Relaxed point defects in MgIn2SnAs4 (I-42m)

Each is one defect in a periodic cell, named by the atoms that it adds and removes. Nearby atoms may have rearranged, and its site needn't be the most stable one. Unless it was free, the lattice is the bulk crystal's, which may come from another functional.

One interstitial Se atom (As24In12Mg6SeSn6, charge -2), relaxed in r2SCAN+rVV10:
49
Lattice="3.0373 -9.112 -6.0099 3.0373 9.112 -6.0099 9.112 -3.0373 6.0099" pbc="T T T"
In 5.985 -3.045 -9.054
In 9.136 -0.058 -8.948
As 4.578 1.478 -7.554
As 7.602 -1.601 -7.484
As 4.865 -4.716 -7.231
Sn 6.12 -0.004 -6.063
Mg 9.082 -3.081 -5.955
Sn 12.139 -0.055 -5.979
Sn 6.057 6.022 -6.048
Sn 6.356 -6.281 -5.929
As 13.85 -4.44 -4.821
As 4.575 -1.548 -4.642
As 7.663 1.53 -4.604
As 4.521 4.512 -4.566
As 4.641 -7.687 -4.527
As 10.657 -1.611 -4.494
As 7.739 -4.662 -4.423
In 3.032 0.001 -3.177
In 3.069 -6.116 -3.088
In 6.08 -3.111 -3.117
In 6.112 3.024 -3.062
In 12.183 -3.235 -2.981
In 9.127 -0.028 -3.039
In 9.357 -6.065 -2.874
In 9.055 6.068 -2.907
Se 12.158 -6.022 -2.652
As 1.595 -1.534 -1.59
As 7.446 -1.454 -1.604
As 4.643 1.38 -1.625
As 10.643 -10.54 -1.54
As 7.664 -7.603 -1.475
As 4.57 -4.589 -1.531
As 10.659 1.5 -1.534
As 7.541 4.531 -1.433
As 10.411 -4.249 -1.146
Mg 0.151 0.114 -0.231
Mg 6.137 -6.052 -0.059
Mg 12.147 -6.052 -0.133
Mg 5.941 -0.132 -0.094
Mg 12.145 -0.062 -0.062
Sn 9.121 2.992 -0.004
Sn 8.867 -2.765 0.144
As 7.457 1.367 1.271
As 10.666 -7.589 1.412
As 7.498 -4.515 1.541
As 4.523 -1.583 1.487
As 10.567 -1.363 1.551
In 9.121 -6.071 2.935
In 9.144 0.252 3.08

One interstitial Se atom (As24In12Mg6SeSn6), loosely relaxed in r2SCAN+rVV10:
49
Lattice="3.0373 -9.112 -6.0099 3.0373 9.112 -6.0099 9.112 -3.0373 6.0099" pbc="T T T"
As 6.966 1.015 -9.749
In 6.073 -2.947 -9.118
In 5.938 3.188 -8.816
In 9.05 -0.177 -8.648
As 4.5 -4.415 -7.603
As 4.486 1.486 -7.353
As 7.533 -1.784 -7.255
Sn 6.369 -5.71 -6.38
Sn 6.069 -0.054 -5.961
Mg 9.221 -3.148 -5.873
Sn 12.164 -0.011 -5.946
Se 5.408 -7.924 -5.647
As 13.627 -4.531 -4.63
As 7.722 1.468 -4.644
As 4.568 4.607 -4.583
As 4.499 -1.502 -4.485
As 10.658 -1.534 -4.464
As 7.614 -4.541 -4.422
In 6.256 3.108 -3.244
In 9.123 -6.166 -3.009
In 12.18 -3.071 -2.971
In 6.037 -2.993 -2.984
In 9.094 -0.032 -2.97
In 2.992 0.066 -2.994
In 12.12 3.026 -3.03
As 4.726 1.646 -1.747
As 10.585 -4.565 -1.482
As 1.463 -1.514 -1.524
As 10.639 1.488 -1.487
As 7.603 4.557 -1.51
As 10.625 -10.601 -1.449
As 7.619 -7.612 -1.419
As 4.555 -4.48 -1.401
As 7.513 -1.467 -1.424
Mg 12.134 -12.114 -0.031
Mg 6.118 -6.035 -0.047
Mg 12.139 -6.025 0
Sn 9.063 -3.028 -0.005
Sn 3.018 -2.924 0.012
Mg 5.91 0.088 -0.024
Sn 9.087 2.994 -0.034
Mg 12.109 0.017 0.062
As 7.555 1.47 1.428
As 10.649 -7.559 1.478
As 7.555 -4.535 1.496
As 10.575 -1.497 1.477
As 4.492 -1.419 1.568
In 6.063 -2.979 3.004
In 9.075 0.004 3.008

One interstitial Se atom (As24In12Mg6SeSn6, charge +2), relaxed in r2SCAN+rVV10:
49
Lattice="3.0373 -9.112 -6.0099 3.0373 9.112 -6.0099 9.112 -3.0373 6.0099" pbc="T T T"
Mg 6.08 0.031 -11.971
In 6.023 -3.018 -8.982
As 4.691 1.371 -7.618
As 4.503 -4.548 -7.493
As 7.643 -1.563 -7.502
Sn 6.05 -6.068 -6.052
Mg 4.169 3.229 -6.086
Mg 9.072 -3.03 -5.968
Sn 6.164 -0.054 -6.03
Sn 12.06 0.045 -5.913
Mg 9.086 3.066 -5.941
As 7.526 -4.534 -4.561
As 4.51 -1.502 -4.624
As 4.629 -7.627 -4.545
As 13.672 -4.516 -4.497
As 10.582 -1.537 -4.48
As 7.598 1.508 -4.502
As 4.88 4.898 -4.381
In 3.141 -6.111 -3.051
In 5.949 -3.073 -3.079
In 3.073 0.061 -3.116
In 6.115 -9.111 -2.965
In 8.971 -6.068 -3.014
In 12.063 -3.076 -2.988
In 8.961 -0.161 -3.001
In 6.17 3.094 -2.975
As 4.532 1.604 -1.588
As 10.555 -4.609 -1.49
As 7.415 -1.588 -1.471
As 1.571 -1.396 -1.461
As 10.369 1.562 -1.473
As 7.535 -7.551 -1.398
As 4.543 -4.546 -1.429
As 7.574 4.664 -1.449
As 10.546 -10.622 -1.303
Sn 8.9 -3.203 -0.089
Mg 6.065 0.141 -0.104
Mg 12.088 -6.082 -0.014
Sn 3.244 -2.791 0.002
Sn 8.989 3.189 0.102
Se 10.925 0.468 0.667
As 10.661 -7.621 1.526
As 4.746 -1.329 1.521
As 7.483 1.582 1.48
As 10.171 -1.668 1.62
As 7.562 -4.644 1.656
In 9.267 -6.105 3.109
In 6.09 -2.966 3.054
In 8.833 0.104 3.175

One interstitial Se atom (As24In12Mg6SeSn6, charge -1, atomic moments summing to 0.5 μB), loosely relaxed in r2SCAN+rVV10:
49
Lattice="3.0373 -9.112 -6.0099 3.0373 9.112 -6.0099 9.112 -3.0373 6.0099" pbc="T T T"
As 7.091 1.09 -9.837
In 5.976 -2.936 -9.109
In 5.969 3.168 -8.799
In 9.059 -0.177 -8.662
As 4.399 -4.403 -7.618
As 7.52 -1.78 -7.287
As 4.48 1.5 -7.349
Sn 6.582 -5.536 -6.617
Sn 6.062 -0.063 -5.979
Sn 6.016 6.151 -5.964
Sn 12.147 -0.054 -5.927
Mg 9.117 -3.198 -5.815
Se 5.529 -7.757 -5.73
As 13.652 -4.463 -4.688
As 7.738 1.464 -4.682
As 4.526 -1.564 -4.524
As 10.612 -1.566 -4.456
As 4.525 4.59 -4.527
As 7.554 -4.575 -4.312
In 6.245 3.054 -3.244
In 9.153 -6.11 -2.959
In 12.187 -3.07 -2.978
In 3.017 -0.005 -3.047
In 9.071 -0.026 -2.964
In 12.108 3.02 -3.014
In 9.086 6.093 -2.98
In 6.063 -2.955 -2.926
As 4.785 1.472 -1.816
As 10.621 -10.618 -1.453
As 1.478 -1.531 -1.527
As 10.62 1.492 -1.47
As 7.549 4.55 -1.497
As 7.653 -7.635 -1.419
As 10.64 -4.557 -1.423
As 4.548 -4.465 -1.378
As 7.5 -1.413 -1.358
Mg 6.139 -6.041 -0.08
Mg 0.107 0.108 -0.065
Mg 12.118 -6.082 0.037
Sn 9.068 -3.015 -0.007
Mg 5.853 0.088 0.04
Sn 9.074 3.025 -0.031
Mg 12.084 0.004 0.087
As 7.513 1.518 1.415
As 10.624 -7.601 1.514
As 7.555 -4.544 1.492
As 10.556 -1.508 1.516
As 4.48 -1.468 1.587
In 9.018 0.037 2.987

One interstitial Se atom (As24In12Mg6SeSn6, charge +1, atomic moments summing to 0.5 μB), loosely relaxed in r2SCAN+rVV10:
49
Lattice="3.0373 -9.112 -6.0099 3.0373 9.112 -6.0099 9.112 -3.0373 6.0099" pbc="T T T"
Se 6.945 0.914 -9.984
In 6.04 -3.001 -9.126
In 9.134 -0.355 -8.803
In 5.683 3.05 -8.769
As 4.522 -4.504 -7.605
As 7.5 -1.726 -7.334
As 4.334 1.425 -7.275
Sn 6.337 -5.828 -6.315
Mg 3.083 -3.049 -6.024
Mg 9.32 -2.995 -6.022
Sn 6.073 -0.017 -5.973
Sn 12.147 -0.005 -6
As 13.627 -4.524 -4.614
As 7.77 -4.407 -4.583
As 7.654 1.51 -4.592
As 4.552 4.571 -4.575
As 4.539 -1.533 -4.529
As 10.67 -1.49 -4.469
As 5.692 -6.523 -3.934
In 9.117 -6.1 -3.07
In 6.089 -3.041 -3.061
In 3.011 0.005 -3.058
In 6.128 3.05 -3.124
In 12.115 -3.108 -2.988
In 9.08 -0.014 -2.986
As 7.578 -7.656 -1.553
As 4.521 -4.61 -1.571
As 4.631 1.509 -1.623
As 7.609 4.563 -1.563
As 10.599 -10.616 -1.515
As 10.604 -4.634 -1.469
As 1.524 -1.519 -1.522
As 7.546 -1.528 -1.468
As 10.64 1.515 -1.512
Mg 6.069 -6.109 -0.112
Sn 3.034 -3.055 -0.058
Sn 9.101 3.036 -0.071
Sn 9.09 -3.066 -0.039
Mg 6.045 0.034 -0.028
Mg 12.022 0.044 0.1
As 10.659 -7.593 1.445
As 7.56 -4.6 1.399
As 4.538 -1.512 1.415
As 7.584 1.521 1.411
As 10.549 -1.541 1.485
In 6.099 -3.045 2.923
In 9.097 -6.068 2.95
In 9.052 0.002 2.969
Mg 9.049 -3.079 5.858
